Relaxed structures from a DFT study of Cr on Al's site at the 1/2⟨110⟩ edge dislocation in Al (Fm-3m)

They can include metastable forms and reference structures, such as a clean host or a free molecule. Learned potentials proposed many of the starting structures, and made any amorphous part.

The defect in the dipole's cell (Al743Cr, net moment 1.1 μB), relaxed in PBEsol with the first 504 atoms held:
744
Lattice="44.2214 0 0 0.0733 27.8419 2.4589 0 0 9.8355" pbc="T T T"
Al 5.705 1.381 0.748
Al 17.616 1.38 0.744
Al 8.663 1.494 0.717
Al 11.652 1.538 0.703
Al 14.649 1.497 0.713
Al 41.128 0.952 0.814
Al 23.516 1.069 0.798
Al 44.054 1.094 0.795
Al 2.763 1.239 0.775
Al 20.571 1.227 0.774
Al 29.549 7.71 0.784
Al 32.38 7.662 0.786
Al 35.214 7.672 0.785
Al 38.047 7.735 0.78
Al 26.724 7.805 0.781
Al 40.875 7.838 0.775
Al 23.913 7.932 0.781
Al 43.688 7.966 0.775
Al 2.254 8.104 0.787
Al 21.132 8.079 0.795
Al 18.395 8.247 0.841
Al 4.997 8.258 0.827
Al 7.69 8.405 0.917
Al 15.707 8.394 0.939
Al 10.361 8.413 1.019
Al 13.035 8.398 1.031
Al 7.086 3.719 1.524
Al 16.238 3.718 1.517
Al 10.112 3.793 1.476
Al 13.195 3.79 1.47
Al 33.798 3.027 1.644
Al 27.994 3.139 1.628
Al 30.898 3.052 1.641
Al 36.697 3.073 1.636
Al 39.597 3.172 1.621
Al 25.085 3.265 1.61
Al 42.499 3.298 1.605
Al 1.188 3.435 1.587
Al 22.164 3.411 1.589
Al 4.118 3.578 1.564
Al 19.221 3.568 1.561
Al 39.405 10.11 1.591
Al 25.406 10.202 1.598
Al 42.198 10.234 1.595
Al 0.751 10.38 1.605
Al 22.637 10.352 1.61
Al 3.505 10.539 1.625
Al 19.889 10.521 1.634
Al 0.529 17.454 1.637
Al 3.306 17.599 1.646
Al 20.097 17.596 1.641
Al 6.101 17.719 1.649
Al 17.312 17.719 1.646
Al 8.904 17.8 1.65
Al 11.71 17.828 1.65
Al 14.514 17.8 1.649
Al 6.241 10.697 1.658
Al 17.155 10.689 1.668
Al 8.977 10.79 1.696
Al 11.7 10.8 1.716
Al 14.421 10.78 1.704
Al 11.655 6.036 2.095
Al 8.524 6.027 2.199
Al 14.783 6.018 2.173
Al 5.454 5.922 2.335
Al 17.883 5.912 2.322
Al 32.364 5.342 2.441
Al 29.497 5.393 2.436
Al 35.23 5.352 2.439
Al 38.097 5.42 2.431
Al 26.625 5.492 2.425
Al 40.967 5.527 2.42
Al 23.745 5.62 2.411
Al 43.842 5.652 2.407
Al 2.512 5.784 2.388
Al 20.845 5.761 2.386
Al 43.51 12.657 2.426
Al 2.047 12.819 2.445
Al 21.346 12.799 2.448
Al 1.468 26.739 2.443
Al 22.008 26.727 2.445
Al 4.394 26.88 2.424
Al 19.069 26.879 2.423
Al 7.321 27.003 2.404
Al 16.133 27.007 2.401
Al 4.802 12.976 2.467
Al 18.598 12.964 2.473
Al 7.563 13.094 2.491
Al 10.326 13.146 2.512
Al 13.083 13.143 2.515
Al 15.841 13.085 2.497
Al 1.818 19.867 2.466
Al 4.633 19.992 2.464
Al 18.784 19.995 2.46
Al 7.463 20.091 2.46
Al 10.297 20.148 2.455
Al 13.13 20.15 2.454
Al 15.961 20.096 2.456
Al 42.76 26.595 2.463
Al 22.045 1.147 3.245
Al 1.297 1.166 3.244
Al 4.233 1.311 3.221
Al 19.095 1.305 3.219
Al 7.181 1.444 3.191
Al 16.135 1.446 3.186
Al 10.153 1.526 3.166
Al 13.155 1.528 3.164
Al 30.964 7.679 3.245
Al 33.797 7.66 3.245
Al 36.631 7.697 3.241
Al 28.135 7.753 3.241
Al 39.463 7.782 3.236
Al 25.316 7.866 3.239
Al 42.284 7.9 3.233
Al 0.865 8.034 3.237
Al 22.517 8.003 3.244
Al 39.665 0.886 3.283
Al 24.986 0.992 3.268
Al 42.591 1.023 3.263
Al 3.632 8.179 3.261
Al 19.757 8.16 3.271
Al 6.349 8.34 3.325
Al 17.047 8.333 3.343
Al 0.611 15.098 3.266
Al 20.027 15.244 3.281
Al 3.373 15.255 3.282
Al 6.145 15.385 3.292
Al 17.263 15.379 3.293
Al 8.927 15.467 3.3
Al 11.709 15.494 3.305
Al 14.488 15.464 3.302
Al 0.233 22.114 3.297
Al 3.112 22.243 3.283
Al 20.329 22.245 3.282
Al 5.983 22.359 3.272
Al 8.851 22.444 3.263
Al 14.583 22.448 3.261
Al 17.453 22.364 3.269
Al 11.717 22.477 3.258
Al 9.027 8.428 3.433
Al 11.697 8.394 3.499
Al 14.37 8.41 3.452
Al 11.652 3.796 3.923
Al 2.65 3.506 4.036
Al 20.697 3.488 4.035
Al 17.735 3.647 4
Al 5.596 3.651 4.005
Al 8.59 3.769 3.958
Al 14.726 3.768 3.95
Al 32.348 3.03 4.102
Al 35.247 3.042 4.1
Al 29.447 3.089 4.094
Al 38.147 3.118 4.088
Al 26.541 3.199 4.078
Al 41.047 3.233 4.072
Al 23.627 3.337 4.059
Al 43.952 3.366 4.055
Al 40.803 10.168 4.051
Al 24.019 10.274 4.062
Al 43.587 10.305 4.057
Al 21.261 10.434 4.079
Al 2.13 10.458 4.072
Al 4.874 10.62 4.099
Al 18.521 10.609 4.109
Al 15.787 10.747 4.146
Al 7.609 10.757 4.136
Al 1.915 17.529 4.102
Al 4.702 17.663 4.107
Al 18.706 17.662 4.103
Al 7.502 17.765 4.108
Al 10.307 17.821 4.109
Al 13.113 17.821 4.108
Al 15.914 17.766 4.107
Al 42.873 24.327 4.119
Al 1.567 24.467 4.101
Al 21.895 24.46 4.102
Al 4.472 24.598 4.084
Al 18.979 24.6 4.082
Al 7.372 24.71 4.068
Al 16.072 24.715 4.065
Al 10.271 24.779 4.057
Al 13.17 24.782 4.056
Al 10.341 10.801 4.169
Al 13.059 10.794 4.173
Al 10.096 6.039 4.586
Al 13.213 6.032 4.57
Al 6.968 5.985 4.738
Al 16.353 5.978 4.715
Al 19.376 5.836 4.822
Al 3.973 5.853 4.828
Al 11.724 27.094 4.846
Al 33.797 5.339 4.899
Al 28.062 5.438 4.89
Al 30.931 5.361 4.898
Al 36.663 5.38 4.894
Al 39.532 5.47 4.885
Al 25.187 5.554 4.878
Al 42.403 5.588 4.873
Al 1.063 5.718 4.858
Al 22.299 5.689 4.859
Al 42.129 12.58 4.878
Al 0.669 12.738 4.894
Al 22.72 12.714 4.894
Al 3.424 12.899 4.914
Al 19.973 12.884 4.919
Al 6.181 13.042 4.938
Al 17.221 13.032 4.944
Al 0.419 19.799 4.922
Al 3.223 19.931 4.925
Al 20.191 19.933 4.919
Al 6.047 20.046 4.921
Al 17.374 20.05 4.917
Al 8.88 20.126 4.916
Al 14.546 20.129 4.914
Al 11.713 20.156 4.913
Al 23.481 26.648 4.915
Al 44.226 26.667 4.911
Al 2.931 26.811 4.892
Al 20.538 26.804 4.893
Al 5.857 26.946 4.872
Al 17.601 26.947 4.871
Al 8.787 27.05 4.854
Al 14.664 27.054 4.852
Al 8.945 13.128 4.961
Al 14.462 13.121 4.967
Al 11.705 13.151 4.976
Al 8.663 1.494 5.635
Al 11.652 1.538 5.621
Al 14.649 1.497 5.631
Al 41.128 0.952 5.732
Al 23.516 1.069 5.716
Al 44.054 1.094 5.713
Al 2.763 1.239 5.692
Al 20.571 1.227 5.692
Al 5.705 1.381 5.666
Al 17.616 1.38 5.662
Al 29.549 7.71 5.702
Al 32.38 7.662 5.704
Al 35.214 7.672 5.702
Al 38.047 7.735 5.698
Al 26.724 7.805 5.698
Al 40.875 7.838 5.693
Al 23.913 7.932 5.698
Al 43.688 7.966 5.693
Al 2.254 8.104 5.704
Al 21.132 8.079 5.712
Al 4.997 8.258 5.745
Al 43.454 15.017 5.716
Al 1.99 15.178 5.734
Al 21.405 15.164 5.73
Al 4.758 15.325 5.746
Al 18.647 15.317 5.747
Al 1.674 22.179 5.749
Al 4.548 22.304 5.736
Al 18.89 22.308 5.734
Al 7.418 22.407 5.726
Al 16.018 22.412 5.723
Al 10.284 22.468 5.719
Al 13.15 22.47 5.718
Al 18.395 8.247 5.759
Al 7.69 8.405 5.835
Al 7.536 15.433 5.756
Al 15.876 15.428 5.757
Al 10.318 15.488 5.762
Al 13.099 15.486 5.763
Al 10.361 8.413 5.937
Al 13.035 8.397 5.948
Al 15.707 8.394 5.856
Al 7.086 3.719 6.442
Al 16.238 3.718 6.435
Al 10.112 3.792 6.393
Al 13.195 3.789 6.388
Al 27.994 3.139 6.546
Al 39.597 3.172 6.539
Al 25.085 3.265 6.528
Al 42.499 3.298 6.522
Al 1.188 3.435 6.505
Al 22.164 3.411 6.507
Al 4.118 3.578 6.481
Al 19.221 3.568 6.479
Al 39.405 10.11 6.509
Al 25.406 10.202 6.516
Al 42.198 10.234 6.512
Al 0.751 10.38 6.522
Al 22.637 10.352 6.528
Al 3.505 10.539 6.543
Al 20.435 24.532 6.55
Al 5.922 24.658 6.534
Al 17.525 24.662 6.532
Al 8.822 24.752 6.52
Al 11.72 24.79 6.514
Al 14.621 24.756 6.518
Al 33.798 3.027 6.561
Al 30.898 3.052 6.558
Al 36.697 3.073 6.554
Al 19.889 10.521 6.552
Al 6.241 10.697 6.576
Al 17.155 10.689 6.586
Al 8.977 10.79 6.614
Al 11.7 10.8 6.634
Al 14.421 10.78 6.622
Al 0.529 17.454 6.555
Al 3.306 17.599 6.564
Al 20.097 17.596 6.559
Al 6.101 17.719 6.567
Al 17.312 17.719 6.564
Al 8.904 17.8 6.567
Al 11.71 17.828 6.567
Al 14.514 17.8 6.566
Al 0.112 24.398 6.568
Al 3.02 24.534 6.551
Al 11.655 6.036 7.013
Al 8.525 6.027 7.116
Al 14.782 6.018 7.09
Al 17.883 5.912 7.24
Al 38.097 5.42 7.349
Al 26.625 5.492 7.343
Al 40.967 5.527 7.338
Al 23.745 5.62 7.328
Al 43.842 5.652 7.325
Al 2.512 5.784 7.306
Al 20.845 5.761 7.304
Al 5.454 5.922 7.253
Al 43.51 12.657 7.344
Al 4.394 26.88 7.342
Al 19.069 26.879 7.341
Al 7.321 27.003 7.321
Al 16.133 27.007 7.319
Al 10.255 27.081 7.307
Al 13.195 27.084 7.307
Al 32.364 5.342 7.358
Al 29.497 5.393 7.354
Al 35.23 5.352 7.356
Al 2.047 12.819 7.362
Al 21.346 12.799 7.365
Al 4.802 12.976 7.385
Al 18.598 12.964 7.391
Al 7.563 13.094 7.408
Al 10.326 13.146 7.43
Al 13.083 13.143 7.433
Al 15.841 13.085 7.415
Al 1.818 19.867 7.383
Al 4.633 19.992 7.382
Al 18.784 19.995 7.377
Al 7.463 20.091 7.377
Al 10.297 20.148 7.373
Al 13.13 20.15 7.372
Al 15.961 20.096 7.374
Al 42.76 26.595 7.38
Al 1.468 26.739 7.361
Al 22.008 26.727 7.363
Al 4.233 1.311 8.139
Al 19.095 1.305 8.136
Al 7.181 1.444 8.108
Al 16.135 1.446 8.104
Al 10.153 1.526 8.083
Al 13.154 1.528 8.081
Al 39.665 0.886 8.2
Al 24.986 0.992 8.185
Al 42.591 1.023 8.18
Al 22.045 1.147 8.163
Al 1.297 1.166 8.161
Al 30.964 7.68 8.162
Al 33.797 7.66 8.162
Al 36.631 7.697 8.159
Al 28.135 7.753 8.158
Al 39.463 7.782 8.153
Al 25.316 7.866 8.156
Al 42.284 7.9 8.15
Al 0.865 8.034 8.155
Al 22.518 8.003 8.161
Al 3.632 8.179 8.178
Al 19.757 8.159 8.188
Al 6.349 8.34 8.242
Al 0.611 15.098 8.184
Al 20.027 15.244 8.198
Al 3.373 15.255 8.199
Al 6.145 15.385 8.21
Al 17.263 15.379 8.211
Al 8.927 15.467 8.218
Al 11.709 15.494 8.223
Al 14.488 15.464 8.22
Al 0.233 22.114 8.215
Al 3.112 22.243 8.201
Al 20.329 22.245 8.2
Al 5.983 22.359 8.19
Al 8.851 22.444 8.18
Al 14.583 22.448 8.178
Al 17.453 22.364 8.187
Al 11.717 22.477 8.176
Al 17.047 8.334 8.26
Al 9.026 8.428 8.35
Al 11.697 8.394 8.416
Al 14.37 8.41 8.369
Al 11.652 3.796 8.841
Al 17.735 3.647 8.917
Al 5.597 3.651 8.922
Al 8.59 3.769 8.875
Al 14.726 3.768 8.867
Al 32.348 3.03 9.02
Al 35.247 3.042 9.017
Al 29.447 3.089 9.011
Al 38.147 3.118 9.005
Al 26.541 3.199 8.996
Al 41.047 3.233 8.989
Al 23.627 3.337 8.976
Al 43.952 3.366 8.972
Al 2.649 3.506 8.953
Al 20.697 3.488 8.953
Al 40.803 10.168 8.969
Al 24.019 10.274 8.979
Al 43.587 10.305 8.975
Al 21.261 10.434 8.996
Al 2.13 10.458 8.99
Al 4.874 10.62 9.017
Al 18.522 10.609 9.026
Al 1.915 17.529 9.019
Al 4.702 17.663 9.024
Al 18.706 17.662 9.021
Al 7.502 17.765 9.025
Al 10.307 17.821 9.026
Al 13.113 17.821 9.025
Al 15.914 17.766 9.024
Al 42.874 24.327 9.037
Al 1.567 24.467 9.018
Al 21.895 24.46 9.019
Al 4.472 24.598 9.001
Al 18.979 24.6 8.999
Al 7.372 24.71 8.985
Al 16.072 24.715 8.983
Al 10.271 24.779 8.975
Al 13.17 24.782 8.974
Al 15.787 10.747 9.063
Al 7.609 10.757 9.053
Al 10.341 10.801 9.086
Al 13.059 10.794 9.09
Al 10.095 6.039 9.503
Al 13.213 6.032 9.488
Al 16.352 5.978 9.631
Al 19.376 5.836 9.739
Al 3.973 5.853 9.745
Al 6.968 5.985 9.654
Al 33.797 5.339 9.816
Al 28.062 5.438 9.807
Al 30.931 5.361 9.815
Al 36.663 5.38 9.811
Al 39.532 5.47 9.802
Al 25.187 5.554 9.795
Al 42.403 5.588 9.79
Al 1.063 5.718 9.775
Al 22.299 5.689 9.777
Al 42.129 12.58 9.795
Al 0.669 12.738 9.811
Al 22.72 12.714 9.812
Al 3.424 12.899 9.832
Al 19.973 12.884 9.837
Al 0.419 19.799 9.839
Al 3.223 19.932 9.842
Al 20.191 19.933 9.836
Al 6.047 20.046 9.838
Al 17.374 20.05 9.834
Al 8.88 20.126 9.833
Al 14.546 20.129 9.831
Al 11.713 20.156 9.83
Al 23.481 26.648 9.833
Al 44.226 26.667 9.828
Al 2.931 26.811 9.81
Al 20.538 26.804 9.81
Al 5.857 26.946 9.79
Al 17.601 26.948 9.788
Al 8.787 27.05 9.771
Al 11.724 27.094 9.764
Al 14.664 27.054 9.77
Al 6.181 13.042 9.855
Al 17.221 13.032 9.861
Al 8.945 13.128 9.878
Al 14.462 13.122 9.884
Al 11.705 13.151 9.893
Al 43.454 15.017 10.633
Al 21.405 15.164 10.648
Al 7.418 22.407 10.643
Al 16.018 22.412 10.64
Al 10.284 22.468 10.636
Al 13.15 22.47 10.635
Al 1.99 15.178 10.651
Al 4.758 15.325 10.664
Al 18.647 15.317 10.664
Al 7.536 15.433 10.673
Al 15.876 15.428 10.674
Al 10.318 15.488 10.68
Al 13.099 15.486 10.681
Al 1.674 22.179 10.666
Al 4.548 22.304 10.654
Al 18.89 22.308 10.651
Al 17.525 24.662 11.449
Al 8.822 24.751 11.437
Al 11.72 24.79 11.431
Al 14.621 24.756 11.435
Al 0.112 24.398 11.485
Al 3.02 24.534 11.468
Al 20.435 24.532 11.468
Al 5.922 24.658 11.452
Al 10.255 27.081 12.225
Al 13.195 27.084 12.224
Al 32.329 0.716 0.848
Al 35.263 0.734 0.848
Al 29.395 0.792 0.837
Al 38.194 0.821 0.833
Al 26.459 0.917 0.819
Al 31.108 17.118 1.541
Al 33.773 17.107 1.529
Al 30.996 10.011 1.592
Al 33.793 9.989 1.591
Al 36.6 10.028 1.59
Al 28.197 10.089 1.592
Al 36.5 17.038 1.56
Al 28.371 17.125 1.582
Al 39.245 17.146 1.592
Al 25.627 17.286 1.609
Al 41.991 17.3 1.62
Al 22.87 17.445 1.631
Cr 32.465 19.398 2.231
Al 35.06 19.408 2.25
Al 29.874 19.423 2.313
Al 37.763 19.429 2.349
Al 35.18 12.338 2.397
Al 29.635 12.385 2.402
Al 32.406 12.358 2.392
Al 37.967 12.394 2.403
Al 26.858 12.485 2.409
Al 40.745 12.51 2.412
Al 24.097 12.633 2.425
Al 27.15 19.559 2.404
Al 40.483 19.583 2.427
Al 24.391 19.72 2.449
Al 43.243 19.73 2.457
Al 21.599 19.864 2.46
Al 30.877 26.286 2.526
Al 33.877 26.251 2.537
Al 36.848 26.317 2.512
Al 27.918 26.41 2.491
Al 39.814 26.45 2.484
Al 24.956 26.569 2.466
Al 31.048 14.734 3.19
Al 33.794 14.709 3.182
Al 36.561 14.69 3.203
Al 28.279 14.768 3.215
Al 39.321 14.791 3.224
Al 25.53 14.916 3.237
Al 42.076 14.939 3.247
Al 30.864 0.747 3.301
Al 33.794 0.716 3.307
Al 27.929 0.847 3.287
Al 36.729 0.768 3.302
Al 22.782 15.084 3.261
Al 26.14 21.961 3.335
Al 41.554 21.981 3.324
Al 23.214 22.107 3.299
Al 29.105 21.824 3.426
Al 38.572 21.844 3.399
Al 32.322 21.672 3.591
Al 35.539 21.78 3.557
Al 32.448 17.107 3.922
Al 32.394 9.992 4.048
Al 35.199 9.998 4.049
Al 38.004 10.061 4.049
Al 29.697 17.041 4.018
Al 35.177 16.999 3.999
Al 37.894 17.069 4.037
Al 29.592 10.04 4.051
Al 26.799 10.14 4.053
Al 26.979 17.19 4.056
Al 40.622 17.223 4.065
Al 24.246 17.367 4.08
Al 43.37 17.379 4.089
Al 21.485 17.524 4.096
Al 39.925 24.182 4.147
Al 24.828 24.307 4.124
Al 30.814 23.982 4.191
Al 33.87 23.957 4.22
Al 36.943 24.065 4.192
Al 27.797 24.155 4.156
Al 31.147 19.391 4.648
Al 33.782 19.438 4.589
Al 33.794 12.322 4.847
Al 36.44 19.377 4.755
Al 28.486 19.46 4.824
Al 39.129 19.501 4.848
Al 31.018 12.346 4.85
Al 28.242 12.426 4.865
Al 36.576 12.357 4.859
Al 39.358 12.446 4.867
Al 25.474 12.555 4.877
Al 25.766 19.642 4.887
Al 41.863 19.658 4.906
Al 22.995 19.794 4.916
Al 26.43 26.493 4.939
Al 41.291 26.522 4.932
Al 29.403 26.342 4.969
Al 32.373 26.256 4.983
Al 35.362 26.277 4.989
Al 38.343 26.388 4.964
Al 32.42 14.667 5.636
Al 26.456 0.918 5.734
Al 29.661 14.716 5.664
Al 35.178 14.666 5.652
Al 37.944 14.731 5.675
Al 26.901 14.835 5.687
Al 40.702 14.861 5.695
Al 24.154 14.999 5.71
Al 32.329 0.723 5.765
Al 35.263 0.733 5.764
Al 29.395 0.792 5.753
Al 38.198 0.821 5.75
Al 40.071 21.912 5.808
Al 24.678 22.035 5.771
Al 43.008 22.048 5.769
Al 21.771 22.176 5.75
Al 27.644 21.883 5.851
Al 30.741 21.753 5.981
Al 37.036 21.79 5.956
Al 33.888 21.746 6.054
Al 31.085 17.036 6.404
Al 33.797 17.022 6.392
Al 30.994 10.012 6.508
Al 33.795 9.99 6.508
Al 36.601 10.023 6.508
Al 28.194 10.084 6.511
Al 36.524 17.026 6.477
Al 28.349 17.111 6.501
Al 39.253 17.143 6.511
Al 25.619 17.282 6.53
Al 41.994 17.3 6.537
Al 22.867 17.444 6.548
Al 29.301 24.068 6.633
Al 38.432 24.11 6.63
Al 26.31 24.229 6.595
Al 41.402 24.256 6.588
Al 23.359 24.385 6.57
Al 32.334 24 6.683
Al 35.407 24 6.673
Al 32.463 19.392 7.138
Al 29.807 19.398 7.248
Al 35.12 19.386 7.166
Al 32.406 12.331 7.309
Al 35.184 12.328 7.315
Al 29.629 12.375 7.32
Al 37.967 12.395 7.322
Al 26.857 12.485 7.329
Al 40.745 12.51 7.332
Al 24.097 12.634 7.345
Al 37.789 19.425 7.27
Al 27.123 19.556 7.327
Al 40.492 19.58 7.345
Al 24.381 19.718 7.367
Al 43.246 19.73 7.375
Al 21.598 19.866 7.379
Al 30.882 26.298 7.44
Al 33.869 26.262 7.449
Al 36.853 26.319 7.438
Al 27.914 26.413 7.412
Al 39.817 26.45 7.407
Al 24.953 26.57 7.385
Al 31.039 14.679 8.107
Al 33.799 14.655 8.099
Al 36.558 14.694 8.12
Al 28.283 14.772 8.134
Al 39.321 14.795 8.144
Al 30.862 0.748 8.224
Al 33.796 0.717 8.228
Al 36.732 0.77 8.217
Al 27.924 0.85 8.205
Al 25.53 14.92 8.158
Al 42.077 14.94 8.164
Al 22.781 15.083 8.179
Al 41.549 21.983 8.241
Al 23.219 22.108 8.218
Al 38.573 21.842 8.325
Al 26.142 21.963 8.253
Al 29.217 21.814 8.397
Al 35.357 21.741 8.53
Al 32.296 21.767 8.477
Al 32.439 16.99 8.843
Al 35.14 17.009 8.914
Al 29.733 17.056 8.938
Al 29.594 10.046 8.97
Al 32.394 9.994 8.967
Al 35.197 10.004 8.968
Al 26.799 10.14 8.972
Al 38.003 10.062 8.967
Al 37.875 17.076 8.957
Al 26.998 17.198 8.979
Al 40.616 17.223 8.986
Al 24.251 17.366 9
Al 43.369 17.378 9.006
Al 21.487 17.523 9.013
Al 24.826 24.31 9.039
Al 30.814 24.031 9.129
Al 36.912 24.023 9.113
Al 27.8 24.141 9.073
Al 39.926 24.183 9.065
Al 33.85 24.001 9.15
Al 31.166 19.369 9.698
Al 33.764 19.364 9.654
Al 36.439 19.385 9.668
Al 28.482 19.474 9.743
Al 33.79 12.332 9.772
Al 28.245 12.433 9.785
Al 31.021 12.356 9.775
Al 36.573 12.363 9.779
Al 39.356 12.449 9.786
Al 25.477 12.558 9.795
Al 39.125 19.502 9.778
Al 25.768 19.642 9.814
Al 41.861 19.657 9.822
Al 22.997 19.793 9.834
Al 32.373 26.275 9.909
Al 35.363 26.278 9.903
Al 29.394 26.351 9.885
Al 38.332 26.375 9.877
Al 26.433 26.489 9.854
Al 41.29 26.523 9.851
Al 29.667 14.73 10.586
Al 32.42 14.724 10.572
Al 35.172 14.679 10.573
Al 37.936 14.739 10.59
Al 26.91 14.844 10.603
Al 40.699 14.863 10.612
Al 24.157 15.002 10.626
Al 27.632 21.885 10.747
Al 40.076 21.915 10.73
Al 24.675 22.038 10.69
Al 43.009 22.047 10.683
Al 21.77 22.176 10.665
Al 37.011 21.782 10.859
Al 30.85 21.737 10.966
Al 33.768 21.691 11.03
Al 29.306 24.054 11.545
Al 38.434 24.108 11.541
Al 26.304 24.232 11.513
Al 41.405 24.257 11.508
Al 23.358 24.385 11.488
Al 32.342 24.007 11.604
Al 35.381 23.975 11.583
